Relaxed structures from a DFT study of an N vacancy near the interface of Si3N4 on the polar faces of Al0.25Ga0.75N

They can include metastable forms and reference structures, such as a clean host or a free molecule. Learned potentials proposed many of the starting structures, and made any amorphous part.

A periodic cell (Al20Ga55H21N145Si50, charge +2, net moment 1 μB), relaxed in r2SCAN:
291
Lattice="11.4786 0 0 -0.4415 11.4701 0 -0.3003 -0.2072 23.7841" pbc="T T T"
H 7.292 10.296 0.044
N 10.21 1.176 0.466
N 0.062 6.601 0.519
N 7.006 1.952 0.749
N 9.186 4.389 0.68
N 6.081 4.993 0.743
N 3.859 2.675 0.799
N 0.769 3.49 0.826
N 2.138 8.879 0.84
N 10.575 9.658 0.815
N 4.297 11.088 0.799
N 1.645 0.394 0.926
N 3.115 5.782 0.908
N 8.31 7.351 0.903
N 5.253 8.021 0.928
N 7.487 10.404 1.026
Ga 8.748 2.482 1.256
Ga 10.153 7.834 1.327
Al 9.269 10.946 1.33
Al 0.417 1.654 1.361
Ga 5.707 3.156 1.403
Ga 2.599 4.078 1.443
Ga 10.973 4.847 1.399
Ga 7.837 5.553 1.439
Ga 1.807 7.024 1.376
Al 0.849 10.169 1.421
Ga 6.563 0.267 1.456
Ga 3.348 0.884 1.473
Al 4.764 6.247 1.457
Ga 3.908 9.312 1.512
Ga 7 8.611 1.56
N 8.796 2.504 3.247
N 9.24 10.929 3.237
N 0.367 1.742 3.268
N 5.672 3.308 3.347
N 10.976 4.833 3.303
N 10.112 7.83 3.28
N 0.87 10.069 3.324
N 6.536 0.201 3.382
N 3.493 0.95 3.396
N 2.588 4.045 3.386
N 7.828 5.537 3.355
N 4.827 6.316 3.368
N 1.747 7.101 3.362
N 3.905 9.316 3.424
N 6.957 8.603 3.458
Ga 1.686 0.435 3.941
Ga 10.107 1.234 3.95
Ga 9.21 4.28 3.95
Al 3.048 5.818 3.933
Ga 10.557 9.638 3.936
Ga 7.006 2.009 3.95
Ga 3.91 2.75 3.997
Ga 0.816 3.507 3.966
Al 6.093 5.048 3.975
Ga -0.024 6.6 3.989
Ga 8.343 7.331 3.978
Al 5.223 8.069 4.02
Al 2.143 8.848 4.001
Ga 7.468 10.425 3.981
Ga 4.349 11.138 4.046
N 1.697 0.463 5.902
N 10.102 1.232 5.896
N 6.993 1.962 5.908
N 3.901 2.755 5.933
N 0.78 3.546 5.917
N 9.257 4.302 5.895
N 6.111 5.044 5.856
N 3.001 5.845 5.85
N -0.026 6.561 5.936
N 8.342 7.361 5.909
N 5.195 8.132 5.894
N 2.168 8.855 5.898
N 10.542 9.653 5.882
N 7.428 10.459 5.925
N 4.373 11.134 5.99
Al 6.553 0.217 6.538
Ga 8.768 2.505 6.519
Ga 5.675 3.265 6.541
Ga 2.572 4.055 6.527
Al 10.986 4.807 6.52
Ga 7.879 5.562 6.497
Ga 4.778 6.324 6.519
Al 1.723 7.1 6.493
Ga 10.117 7.876 6.534
Ga 6.983 8.645 6.505
Al 3.896 9.37 6.527
Ga 9.218 10.92 6.546
Ga 3.457 0.969 6.57
Ga 0.388 1.743 6.565
Ga 0.835 10.147 6.558
N 6.539 0.229 8.44
N 10.991 4.806 8.416
N 7.829 5.571 8.43
N 1.723 7.113 8.38
N 6.949 8.64 8.446
N 3.922 9.347 8.417
N 3.425 1.017 8.535
N 0.42 1.713 8.537
N 8.759 2.517 8.46
N 5.634 3.299 8.497
N 2.611 4.021 8.485
N 4.829 6.334 8.476
N 10.106 7.925 8.475
N 0.849 10.209 8.532
N 9.216 10.93 8.496
Ga 9.198 4.33 9.028
Al 6.11 5.052 9.044
Ga -0.04 6.619 9.028
Ga 8.316 7.376 9.018
Al 5.226 8.112 9.025
Ga 10.088 1.25 9.112
Ga 6.983 2.011 9.096
Al 3.9 2.776 9.098
Ga 0.837 3.534 9.128
Ga 3.02 5.834 9.079
Ga 2.154 8.872 9.113
Ga 7.432 10.421 9.079
Ga 4.314 11.15 9.062
Al 1.72 0.471 9.175
Ga 10.56 9.707 9.189
N 6.127 5.036 10.937
N 8.338 7.412 10.931
N 5.213 8.128 10.913
N 3.902 2.795 11.006
N 9.185 4.343 10.953
N 2.962 5.872 11.025
N -0.024 6.671 10.954
N 7.435 10.434 11.042
N 4.265 11.078 11.014
N 1.702 0.487 11.124
N 10.068 1.32 11.06
N 7.035 2 11.073
N 0.807 3.522 11.128
N 2.177 8.832 11.085
N 10.559 9.782 11.215
Ga 10.957 4.896 11.519
Ga 4.782 6.317 11.523
Ga 6.477 0.18 11.593
Al 8.783 2.607 11.574
Ga 5.677 3.271 11.619
Ga 7.854 5.653 11.582
Ga 10.091 7.93 11.608
Ga 6.983 8.629 11.568
Al 3.923 9.296 11.603
Ga 3.5 1.004 11.669
Al 0.346 1.739 11.659
Al 1.666 7.095 11.67
Ga 9.129 11.049 11.748
Ga 2.587 4.092 11.752
Ga 0.939 10.139 11.864
H 0.214 1.546 13.238
H 3.942 1.23 13.323
N 6.076 -0.029 13.424
N 8.933 2.987 13.38
N 10.774 5.24 13.449
N 4.994 6.187 13.42
N 8.053 5.819 13.508
N 1.385 7.178 13.549
N 9.976 7.86 13.512
N 6.97 8.354 13.474
N 2.92 4.329 13.627
N 4.039 8.739 13.565
N 5.555 3.217 13.7
N 8.982 0.034 13.82
N 1.565 9.86 13.826
H 6.523 3.456 13.942
H -0.035 4.571 13.858
Si 9.128 4.609 13.927
H 4.235 9.684 13.937
Si 8.375 7.462 14.019
Si 5.474 7.683 14.039
Si 4.523 4.736 14.139
Si -0.227 6.875 14.105
Si 5.493 1.352 14.339
H 0.423 2.68 14.259
Si 2.372 8.368 14.31
H 9.288 11.01 14.357
Si 8.795 1.758 14.543
Si 6.92 11.23 14.515
N 0.536 3.405 14.986
N 7.196 1.441 15.104
Si 2.153 3.935 15.086
Si 0.855 10.616 15.107
N 1.48 0.823 15.371
N 10.628 10.665 15.529
N 9.187 4.355 15.598
N 3.364 2.77 15.664
N 8.436 7.91 15.745
N 4.612 0.504 15.765
N 10.046 1.862 15.775
N 5.668 7.737 15.763
N 4.653 4.946 15.862
N -0.389 6.821 15.863
N 6.571 10.288 15.899
Si 10.598 3.478 15.999
N 2.793 8.052 16.019
Si -0.152 0.825 16.12
Si 2.992 1.208 16.089
H 9.051 5.155 16.2
N 1.933 5.248 16.265
Si 7.01 8.664 16.32
H 6.592 2.254 16.6
Si 4.592 3.442 16.675
Si 9.802 7.613 16.738
Si 4.353 7.955 16.768
N 1.228 10.02 16.753
Si 5.15 10.912 16.793
Si 3.432 5.42 17.033
Si 0.479 5.761 16.989
Si -0.417 10.215 17.146
N 5.943 2.66 17.309
Si 2.455 9.159 17.432
N 4.178 9.607 17.435
N 11.067 4.208 17.451
N 2.585 1.312 17.744
H 6.845 6.074 17.65
N 10.244 8.944 17.799
N -0.188 0.321 17.867
N 9.438 6.451 17.931
N 3.605 3.987 18.014
N 4.068 6.698 17.97
H 1.868 0.676 18.067
N 6.974 8.843 18.057
N 6.512 0.193 18.228
H 8.912 2.15 18.243
N 0.62 6.75 18.427
Si 7.967 6.017 18.603
Si 2.83 2.666 18.718
Si 6.003 1.766 18.761
Si 7.18 10.435 18.835
Si 10.083 3.89 18.894
N 9.631 2.214 18.965
N 8.416 4.489 19.206
Si 10.603 6.485 19.229
N 2.114 8.812 19.187
Si 10.319 0.689 19.28
N 8.851 10.694 19.38
Si 10.04 9.292 19.486
N 4.254 2.026 19.635
Si 6.479 8.099 19.571
Si 4.27 6.15 19.656
Si 1.617 7.228 19.777
N 1.594 2.986 19.881
N 11.02 4.924 19.912
N 5.454 4.849 20.001
N 2.578 5.808 20.109
N 7.51 6.86 20.07
N 6.585 2.549 20.173
N 4.904 7.728 20.231
N 9.924 7.75 20.172
N 2.24 0.268 20.329
Si 7.181 4.158 20.314
N 6.435 9.741 20.254
N -0.06 9.905 20.406
Si 1.681 10.016 20.377
Si 1.219 4.61 20.468
Si 3.926 0.539 20.568
Si 5.014 3.281 20.578
Si 1.197 1.544 20.89
H -0.397 10.716 20.941
N 11.016 0.945 20.959
Si 4.752 9.258 21.008
Si 8.721 7.337 21.31
N 0.738 7.332 21.396
H 0.168 8.176 21.354
N 3.157 9.806 21.537
Si 7.255 10.063 21.808
N 8.347 0.245 22.048
N 7.352 4.362 22.049
N 8.205 8.72 22.124
N 4.173 0.894 22.236
N 4.508 3.551 22.182
N 0.821 4.774 22.172
N 9.578 5.993 22.188
Si 9.814 1.236 22.398
N 1.694 2.21 22.4
N 10.116 3.01 22.371
H 5.371 6.08 22.361
N 5.517 9.97 22.426
H 7.582 0.785 22.48
Si -0.124 6.194 22.497
Si 8.975 4.386 22.706
Si 5.741 4.718 22.786
Si 3.439 2.339 22.878
Si 0.395 3.301 22.893
Si 4.076 10.815 22.869
H 1.9 8.648 23.604
H 10.239 9.441 23.575
H 7.943 7.295 23.678
H 4.994 7.87 23.695

A periodic cell (Al20Ga55H21N145Si50, charge +2, net moment 1 μB), relaxed in r2SCAN:
291
Lattice="11.4786 0 0 -0.4415 11.4701 0 -0.3003 -0.2072 23.7841" pbc="T T T"
H 7.308 10.393 0.048
N 10.227 1.192 0.475
N 0.073 6.64 0.508
N 9.195 4.42 0.677
N 6.082 5.011 0.742
N 7.035 1.988 0.765
N 3.858 2.702 0.828
N 0.768 3.528 0.84
N 10.603 9.689 0.826
N 3.123 5.811 0.905
N 8.323 7.377 0.904
N 5.267 8.054 0.932
N 2.168 8.919 0.873
N 1.687 0.427 0.961
N 7.514 10.437 1.033
N 4.418 11.167 0.97
Ga 8.774 2.518 1.266
Ga 10.166 7.864 1.327
Al 9.295 10.968 1.344
Al 0.44 1.68 1.368
Ga 5.719 3.177 1.416
Ga 10.977 4.888 1.402
Ga 7.841 5.579 1.433
Ga 1.822 7.059 1.373
Al 0.876 10.202 1.441
Ga 6.635 0.322 1.538
Ga 3.382 0.917 1.533
Ga 2.604 4.111 1.455
Al 4.773 6.276 1.454
Ga 3.938 9.352 1.548
Ga 7.016 8.643 1.556
N 9.258 10.946 3.248
N 0.379 1.763 3.275
N 8.813 2.527 3.257
N 10.985 4.858 3.305
N 10.124 7.851 3.281
N 0.885 10.09 3.341
N 6.578 0.23 3.447
N 3.507 0.974 3.444
N 5.684 3.325 3.358
N 2.598 4.068 3.395
N 7.836 5.555 3.351
N 4.838 6.336 3.367
N 1.758 7.122 3.363
N 6.971 8.626 3.457
N 3.922 9.334 3.457
Al 3.057 5.84 3.936
Ga 10.573 9.654 3.943
Ga 1.695 0.455 3.958
Ga 10.121 1.253 3.957
Ga 7.028 2.041 3.981
Ga 3.922 2.777 4.015
Ga 0.824 3.529 3.968
Ga 9.221 4.303 3.952
Al 6.102 5.067 3.976
Ga -0.012 6.621 3.991
Ga 8.353 7.349 3.975
Al 5.239 8.085 4.027
Al 2.157 8.865 4.012
Ga 7.494 10.436 4.006
Ga 4.374 11.159 4.067
N 1.702 0.471 5.915
N 10.109 1.24 5.902
N 7.002 1.978 5.93
N 3.908 2.768 5.946
N 0.787 3.555 5.918
N 9.263 4.312 5.896
N 6.117 5.053 5.856
N 3.008 5.855 5.851
N -0.019 6.57 5.936
N 8.35 7.368 5.906
N 5.207 8.138 5.9
N 2.175 8.862 5.907
N 10.551 9.66 5.887
N 7.441 10.462 5.944
N 4.383 11.143 6.008
Al 6.563 0.225 6.544
Ga 8.778 2.514 6.526
Ga 2.576 4.065 6.53
Al 10.993 4.814 6.518
Ga 7.885 5.569 6.495
Ga 4.785 6.33 6.519
Al 1.729 7.106 6.494
Ga 10.124 7.882 6.532
Ga 6.992 8.648 6.511
Al 3.906 9.375 6.529
Ga 3.465 0.978 6.575
Ga 0.394 1.752 6.569
Ga 5.681 3.277 6.55
Ga 0.843 10.154 6.563
Ga 9.229 10.926 6.554
N 6.542 0.226 8.443
N 10.993 4.802 8.412
N 7.83 5.568 8.427
N 1.725 7.107 8.379
N 6.951 8.635 8.449
N 3.926 9.341 8.417
N 3.426 1.016 8.538
N 0.421 1.711 8.538
N 8.761 2.513 8.464
N 5.634 3.296 8.502
N 2.611 4.018 8.486
N 4.829 6.328 8.474
N 10.108 7.923 8.471
N 0.851 10.205 8.534
N 9.22 10.926 8.5
Ga 9.199 4.326 9.021
Al 6.111 5.047 9.043
Ga -0.041 6.614 9.019
Ga 8.318 7.371 9.013
Al 5.227 8.104 9.021
Ga 10.09 1.246 9.112
Ga 6.982 2.006 9.095
Al 3.9 2.773 9.1
Ga 0.839 3.53 9.126
Ga 3.021 5.827 9.076
Ga 2.157 8.866 9.105
Ga 7.434 10.416 9.077
Ga 4.315 11.145 9.057
Al 1.721 0.468 9.172
Ga 10.562 9.701 9.188
N 9.179 4.326 10.942
N 6.122 5.021 10.931
N -0.033 6.654 10.941
N 8.336 7.398 10.924
N 5.209 8.108 10.907
N 3.897 2.782 11.008
N 2.957 5.853 11.021
N 7.429 10.419 11.035
N 4.257 11.063 11.006
N 1.697 0.474 11.12
N 10.063 1.305 11.057
N 7.026 1.983 11.07
N 0.803 3.507 11.123
N 2.174 8.813 11.071
N 10.555 9.767 11.21
Ga 10.95 4.877 11.504
Ga 4.775 6.295 11.518
Ga 6.469 0.162 11.587
Al 8.773 2.59 11.559
Ga 5.673 3.256 11.62
Ga 7.85 5.637 11.566
Al 1.657 7.076 11.648
Ga 10.088 7.915 11.598
Ga 6.978 8.614 11.555
Al 3.92 9.278 11.591
Ga 3.496 0.989 11.66
Al 0.34 1.724 11.652
Ga 9.12 11.034 11.743
Ga 2.579 4.076 11.754
Ga 0.937 10.121 11.845
H 0.204 1.531 13.23
H 3.939 1.21 13.323
N 6.051 -0.071 13.414
N 8.903 2.962 13.362
N 10.759 5.202 13.43
N 4.979 6.148 13.416
N 8.04 5.793 13.488
N 1.37 7.143 13.521
N 9.97 7.828 13.499
N 6.961 8.325 13.457
N 4.035 8.704 13.542
N 2.904 4.297 13.633
N 5.54 3.188 13.696
N 8.957 0.005 13.796
H -0.052 4.534 13.843
N 1.568 9.829 13.791
H 6.507 3.423 13.945
Si 9.108 4.579 13.908
H 4.228 9.648 13.919
Si 8.366 7.431 13.995
Si 5.469 7.644 14.018
Si 4.508 4.699 14.144
Si -0.238 6.831 14.083
H 0.4 2.666 14.24
Si 5.467 1.314 14.326
Si 2.367 8.326 14.267
H 9.267 10.988 14.336
Si 8.763 1.728 14.518
Si 6.9 11.194 14.5
N 0.515 3.375 14.984
N 7.17 1.404 15.086
Si 2.138 3.89 15.09
Si 0.848 10.598 15.056
N 1.475 0.802 15.345
N 10.617 10.651 15.473
N 9.159 4.324 15.578
N 10.023 1.827 15.724
N 3.353 2.725 15.66
N 5.67 7.68 15.739
N 8.423 7.866 15.716
N 4.593 0.461 15.761
N -0.405 6.749 15.838
N 4.638 4.894 15.873
N 6.563 10.248 15.886
Si 10.557 3.435 15.98
N 2.784 7.967 15.962
Si -0.168 0.81 16.06
Si 2.978 1.166 16.091
H 9.017 5.12 16.183
N 1.923 5.18 16.29
Si 7.001 8.619 16.294
H 6.59 2.199 16.602
Si 4.583 3.383 16.674
Si 9.79 7.559 16.698
Si 4.349 7.883 16.733
N 1.216 9.986 16.687
Si 5.129 10.855 16.773
Si 0.453 5.69 16.977
Si 3.423 5.348 17.06
Si -0.43 10.195 17.085
N 5.93 2.6 17.306
Si 2.438 9.078 17.313
N 11.033 4.137 17.441
N 4.159 9.537 17.355
H 6.807 6.032 17.657
N 10.229 8.912 17.718
N -0.194 0.32 17.814
N 2.554 1.254 17.752
N 9.406 6.417 17.908
H 1.717 0.728 17.985
N 3.61 3.905 18.035
N 4.069 6.646 17.959
N 6.976 8.795 18.032
N 6.478 0.126 18.233
N 0.568 6.673 18.399
Si 7.947 5.974 18.589
Si 2.814 2.596 18.745
Si 6.001 1.711 18.754
Si 7.197 10.394 18.785
Si 10.049 3.844 18.867
N 9.592 2.181 18.996
N 2.021 8.719 19.004
Si 10.314 0.651 19.242
N 8.391 4.459 19.215
Si 10.563 6.444 19.21
N 8.858 10.665 19.322
Si 10.036 9.261 19.392
H 8.714 2.2 19.513
Si 6.49 8.052 19.552
N 4.257 1.896 19.672
Si 4.249 6.158 19.663
Si 1.568 7.206 19.716
N 1.567 2.987 19.887
N 10.976 4.894 19.901
N 5.413 4.812 20.015
Si 1.714 10.131 19.966
N 2.55 5.808 20.079
N 7.506 6.813 20.069
N 9.908 7.75 20.137
N 6.589 2.533 20.153
N 4.904 7.742 20.218
N 6.518 9.704 20.23
N -0.014 9.927 20.161
Si 7.136 4.181 20.316
N 2.098 0.35 20.352
N 3.529 10.332 20.354
Si 1.186 4.612 20.45
Si 5.003 3.217 20.584
Si 3.752 0.515 20.686
Si 4.847 9.379 20.83
H -0.335 10.668 20.798
Si 1.097 1.585 20.928
N 10.961 0.899 20.993
Si 8.724 7.331 21.299
H 0.196 8.223 21.311
N 0.734 7.361 21.359
Si 7.275 10.048 21.81
N 7.339 4.362 22.048
N 8.341 0.239 22.054
N 8.218 8.705 22.132
N 4.508 3.495 22.191
N 0.805 4.801 22.159
N 9.578 6.003 22.179
N 4.1 0.839 22.312
H 5.321 6.05 22.348
Si 9.813 1.228 22.41
N 1.655 2.235 22.425
N 10.11 3.017 22.377
N 5.474 10 22.356
H 7.571 0.763 22.495
Si -0.124 6.226 22.483
Si 8.971 4.396 22.699
Si 5.723 4.703 22.787
Si 3.404 2.325 22.916
Si 0.378 3.339 22.909
Si 4.09 10.789 23.053
H 1.955 8.73 23.638
H 10.275 9.478 23.586
H 7.959 7.326 23.679
H 4.986 7.918 23.698

A periodic cell (Al20Ga55H21N145Si50, charge -1), relaxed in r2SCAN:
291
Lattice="11.4786 0 0 -0.4415 11.4701 0 -0.3003 -0.2072 23.7841" pbc="T T T"
H 7.35 10.273 0.03
N 10.205 1.17 0.501
N 0.047 6.59 0.522
N 9.187 4.374 0.677
N 6.084 4.981 0.735
N 7.012 1.943 0.783
N 3.875 2.662 0.773
N 0.775 3.478 0.828
N 2.127 8.863 0.843
N 10.566 9.651 0.817
N 4.291 11.057 0.817
N 3.111 5.768 0.936
N 8.302 7.338 0.906
N 5.244 8.013 0.912
N 1.641 0.385 0.965
N 7.48 10.39 1.023
Ga 8.764 2.46 1.233
Ga 1.794 7.011 1.347
Ga 10.145 7.819 1.306
Al 9.26 10.944 1.321
Ga 6.538 0.244 1.41
Ga 3.361 0.879 1.44
Al 0.409 1.649 1.354
Ga 5.702 3.149 1.375
Ga 2.607 4.043 1.407
Ga 10.972 4.833 1.377
Ga 7.834 5.533 1.415
Al 4.773 6.234 1.426
Al 0.845 10.153 1.41
Ga 6.988 8.6 1.537
Ga 3.897 9.295 1.506
N 9.232 10.914 3.239
N 0.359 1.732 3.272
N 8.793 2.492 3.251
N 5.665 3.296 3.341
N 10.971 4.819 3.296
N 7.825 5.522 3.348
N 10.103 7.817 3.276
N 0.86 10.049 3.324
N 6.53 0.183 3.365
N 3.491 0.938 3.386
N 2.586 4.026 3.374
N 4.829 6.304 3.357
N 1.738 7.086 3.356
N 6.949 8.589 3.448
N 3.897 9.295 3.429
Ga 1.684 0.422 3.909
Ga 10.099 1.222 3.939
Ga 7 1.991 3.918
Ga 0.814 3.498 3.947
Ga 9.205 4.265 3.933
Al 3.045 5.801 3.896
Ga 10.546 9.622 3.922
Ga 3.908 2.735 3.979
Al 6.09 5.032 3.957
Ga -0.031 6.584 3.971
Ga 8.333 7.316 3.959
Al 5.217 8.052 4.006
Al 2.135 8.828 3.988
Ga 7.456 10.412 3.962
Ga 4.346 11.124 4.025
N 6.103 5.028 5.846
N 2.995 5.828 5.832
N 1.689 0.445 5.886
N 10.092 1.214 5.893
N 6.984 1.944 5.894
N 3.893 2.738 5.923
N 0.773 3.532 5.907
N 9.249 4.287 5.889
N -0.035 6.544 5.928
N 8.332 7.345 5.9
N 5.188 8.114 5.887
N 2.159 8.836 5.89
N 10.53 9.636 5.876
N 7.417 10.442 5.916
N 4.366 11.117 5.979
Al 6.543 0.202 6.525
Ga 0.381 1.726 6.547
Ga 8.756 2.489 6.505
Ga 5.666 3.246 6.526
Ga 2.565 4.039 6.512
Al 10.978 4.79 6.508
Ga 7.869 5.544 6.485
Ga 4.769 6.304 6.505
Al 1.716 7.08 6.478
Ga 10.109 7.858 6.523
Ga 6.974 8.63 6.495
Al 3.888 9.354 6.513
Ga 0.826 10.13 6.54
Ga 9.206 10.902 6.537
Ga 3.449 0.951 6.554
N 6.527 0.215 8.43
N 8.746 2.501 8.449
N 10.981 4.788 8.406
N 7.816 5.551 8.422
N 1.715 7.092 8.368
N 6.937 8.624 8.439
N 3.91 9.328 8.403
N 3.412 0.998 8.517
N 0.406 1.697 8.518
N 5.622 3.281 8.485
N 2.6 4.002 8.474
N 4.819 6.313 8.466
N 10.095 7.905 8.466
N 0.835 10.185 8.512
N 9.201 10.91 8.489
Ga 9.189 4.312 9.023
Al 6.098 5.03 9.044
Ga -0.049 6.599 9.022
Ga 8.303 7.356 9.009
Al 5.212 8.093 9.016
Ga 10.076 1.232 9.105
Ga 6.97 1.997 9.093
Al 3.888 2.754 9.096
Ga 0.828 3.514 9.123
Ga 3.009 5.813 9.077
Ga 2.143 8.854 9.105
Ga 7.416 10.409 9.084
Ga 4.3 11.133 9.064
Al 1.705 0.449 9.159
Ga 10.549 9.689 9.187
N 9.178 4.327 10.945
N 6.114 5.01 10.937
N -0.033 6.649 10.944
N 8.323 7.388 10.918
N 5.196 8.106 10.9
N 10.05 1.301 11.047
N 3.886 2.771 10.994
N 2.949 5.852 11.019
N 7.411 10.424 11.045
N 4.249 11.06 11.003
N 1.663 0.454 11.075
N 7.024 1.993 11.066
N 0.796 3.5 11.119
N 2.164 8.813 11.072
N 10.542 9.759 11.202
Ga 10.95 4.875 11.531
Ga 4.769 6.295 11.53
Ga 6.444 0.181 11.607
Al 0.335 1.709 11.646
Al 8.775 2.592 11.576
Ga 5.649 3.24 11.632
Ga 7.843 5.631 11.59
Ga 10.078 7.907 11.601
Ga 6.967 8.608 11.559
Al 3.91 9.28 11.602
Ga 3.446 0.973 11.711
Al 1.655 7.079 11.673
Ga 2.58 4.066 11.763
Ga 9.114 11.031 11.763
Ga 0.927 10.124 11.872
H 0.22 1.51 13.222
H 3.611 1.117 13.276
N 6.064 0.047 13.441
N 8.956 2.967 13.375
N 4.99 6.167 13.418
N 6.96 8.319 13.448
N 10.774 5.229 13.453
N 8.054 5.792 13.507
N 1.374 7.174 13.54
N 9.963 7.842 13.491
N 2.9 4.333 13.627
N 4.036 8.729 13.551
N 5.547 3.191 13.733
N 9.019 -0.005 13.796
N 1.553 9.846 13.815
H 6.516 3.471 13.93
H -0.039 4.56 13.883
Si 9.136 4.587 13.944
H 4.229 9.668 13.941
Si 8.368 7.447 14.021
Si 5.466 7.666 14.045
Si -0.235 6.873 14.114
Si 4.492 4.735 14.17
H 0.424 2.674 14.299
Si 2.362 8.362 14.322
H 9.32 10.968 14.351
Si 5.636 1.398 14.487
Si 8.868 1.732 14.547
Si 6.944 11.209 14.494
N 0.526 3.422 14.995
N 7.293 1.416 15.111
Si 2.14 3.95 15.109
Si 0.873 10.613 15.116
N 1.511 0.815 15.37
N 10.649 10.663 15.522
N 9.177 4.329 15.609
N 3.348 2.789 15.666
N 8.429 7.912 15.724
N 4.659 0.559 15.797
N 10.102 1.855 15.76
N 5.664 7.719 15.755
N 6.555 10.253 15.834
N 4.603 4.966 15.873
N -0.404 6.842 15.854
N 2.79 8.057 16.008
Si 3.005 1.229 16.117
Si 10.603 3.479 16.054
Si -0.113 0.817 16.155
H 9.022 5.121 16.221
N 1.913 5.281 16.255
Si 7.002 8.657 16.322
H 6.723 2.909 16.478
Si 4.549 3.463 16.715
Si 9.787 7.632 16.744
Si 4.344 7.959 16.761
N 1.241 10.002 16.751
Si 5.195 10.932 16.829
Si 0.464 5.786 17.002
Si 3.394 5.432 17.066
N 6.005 2.827 17.196
Si -0.406 10.209 17.151
N 4.187 9.615 17.403
N 11.075 4.27 17.46
Si 2.466 9.172 17.483
H 6.852 6.063 17.66
N 2.575 1.346 17.754
N 10.239 8.952 17.8
N -0.159 0.304 17.86
N 9.422 6.478 17.926
H 8.188 2.129 18.016
N 3.551 3.991 18.031
N 4.041 6.72 17.968
N 6.998 8.845 18.035
N 6.607 0.177 18.145
H 1.946 0.645 18.12
Si 6.825 1.914 18.425
N 0.614 6.809 18.414
Si 7.961 6.04 18.631
Si 2.797 2.669 18.8
Si 7.261 10.451 18.8
Si 10.129 3.876 18.957
N 9.948 2.292 19.157
Si 10.592 6.529 19.225
N 2.126 8.837 19.237
Si 10.371 0.752 19.297
N 8.449 4.539 19.256
N 8.914 10.726 19.372
Si 10.052 9.326 19.507
Si 6.449 8.167 19.59
Si 4.273 6.227 19.684
N 4.033 2.082 19.823
Si 1.608 7.247 19.792
N 1.49 2.996 19.89
N -0.448 5.013 19.926
N 6.583 2.582 20.033
N 5.439 4.885 20.011
N 2.57 5.835 20.116
N 7.469 6.899 20.077
N 9.883 7.775 20.172
N 4.86 7.859 20.187
N 6.525 9.794 20.209
Si 7.175 4.173 20.3
N 2.255 0.232 20.352
Si 4.002 0.495 20.504
Si 5.019 3.243 20.481
Si 1.195 4.617 20.468
N -0.066 9.871 20.463
Si 1.68 10 20.511
Si 4.59 9.55 20.812
Si 1.224 1.512 20.919
H -0.404 10.712 20.973
N 11.072 0.84 21.096
Si 8.678 7.364 21.311
N 0.702 7.333 21.402
H 0.153 8.194 21.37
N 2.981 9.655 21.76
Si 7.188 10.065 21.792
N 7.364 4.334 22.045
N 8.355 0.234 22.071
N 4.16 0.828 22.242
N 4.598 3.504 22.163
N 0.812 4.781 22.188
N 9.553 6.002 22.201
N 8.152 8.718 22.174
N 5.452 10.009 22.34
H 7.583 0.807 22.435
Si 9.844 1.204 22.371
N 1.73 2.225 22.413
N 10.132 2.996 22.394
H 5.395 6.069 22.378
Si -0.152 6.19 22.466
Si 8.983 4.372 22.683
Si 3.494 2.303 22.818
Si 5.753 4.687 22.753
Si 0.412 3.29 22.879
Si 3.978 10.736 22.859
H 1.932 8.669 23.604
H 10.222 9.438 23.575
H 7.937 7.301 23.679
H 4.972 7.896 23.676
